Relaxed crystal structures

CaAu2Si (Cmcm), relaxed in r2SCAN:
{"group": "Cmcm", "cell": {"a": 4.2, "b": 18.363, "c": 4.331}, "sites": [["Ca", "4c", 0, 0.1052, 0.25], ["Au", "4c", 0, 0.4544, 0.25], ["Au", "4c", 0, 0.7484, 0.25], ["Si", "4c", 0, 0.3245, 0.25]]}

LuPtSi2 (Cmcm), relaxed in r2SCAN:
{"group": "Cmcm", "cell": {"a": 3.935, "b": 17.521, "c": 4.027}, "sites": [["Lu", "4c", 0, 0.0945, 0.25], ["Pt", "4c", 0, 0.3298, 0.25], ["Si", "4c", 0, 0.4647, 0.25], ["Si", "4c", 0, 0.7486, 0.25]]}
